Relaxed point defects in Zn9P2Se6 (Imm2)

Each is one defect in a periodic cell, named by the atoms that it adds and removes. Nearby atoms may have rearranged, and its site needn't be the most stable one. Unless it was free, the lattice is the bulk crystal's, which may come from another functional.

One Zn vacancy (P8Se24Zn35), relaxed in r2SCAN+rVV10:
67
Lattice="-7.9874 7.9901 0 0 15.9803 0 -15.9748 15.9803 -11.3021" pbc="T T T"
Zn -18.068 22.026 -11.256
Zn -21.982 22.103 -11.294
Zn -21.982 25.838 -11.294
Zn -18.068 25.915 -11.256
Zn -21.869 30.016 -11.256
Zn -17.956 30.093 -11.294
Zn -17.956 33.828 -11.294
Zn -21.869 33.905 -11.256
Zn -15.975 23.97 -11.234
Se -17.952 19.955 -9.964
Se -21.985 27.945 -9.964
Se -17.952 27.985 -9.964
Se -21.985 35.976 -9.964
P -22.023 23.97 -9.943
P -17.954 23.97 -9.895
P -13.995 23.97 -9.895
P -17.914 31.961 -9.943
Zn -20.051 23.97 -8.763
Zn -19.886 31.961 -8.763
Zn -15.975 15.98 -8.622
Zn -19.969 19.975 -8.619
Zn -19.969 27.965 -8.619
Zn -15.975 19.959 -8.517
Zn -15.975 23.97 -8.499
Zn -15.975 27.982 -8.517
Se -11.979 13.999 -7.116
Se -15.975 17.959 -7.121
Se -11.979 17.962 -7.116
Se -15.975 21.964 -7.111
Se -11.984 21.989 -7.116
Se -15.975 25.977 -7.111
Se -11.984 25.952 -7.116
Se -15.975 29.982 -7.121
Zn -9.884 10.048 -5.604
Zn -11.981 11.985 -5.56
Zn -9.893 13.919 -5.606
Zn -14.078 18.038 -5.604
Zn -9.893 18.042 -5.606
Zn -11.981 19.975 -5.56
Zn -14.069 21.909 -5.606
Zn -9.884 21.913 -5.604
Zn -14.069 26.032 -5.606
Zn -14.078 29.903 -5.604
Se -13.979 15.98 -4.281
Se -10.008 15.98 -4.293
Se -13.954 23.97 -4.293
Se -9.983 23.97 -4.281
P -10.003 11.991 -4.247
P -13.96 19.981 -4.247
P -10.003 19.97 -4.247
P -13.96 27.96 -4.247
Zn -7.987 11.864 -3.026
Zn -7.987 15.98 -2.952
Zn -7.987 20.096 -3.026
Zn -7.987 7.99 -2.846
Zn -11.981 11.985 -2.849
Zn -11.995 15.98 -2.84
Zn -11.981 19.975 -2.849
Zn -11.967 23.97 -2.84
Se -7.987 10.007 -1.463
Se -7.987 13.962 -1.472
Se -7.987 17.998 -1.472
Se -7.987 21.954 -1.463
Se -4.015 5.993 -1.441
Se -4.015 9.987 -1.441
Se -3.973 13.983 -1.441
Se -3.973 17.977 -1.441
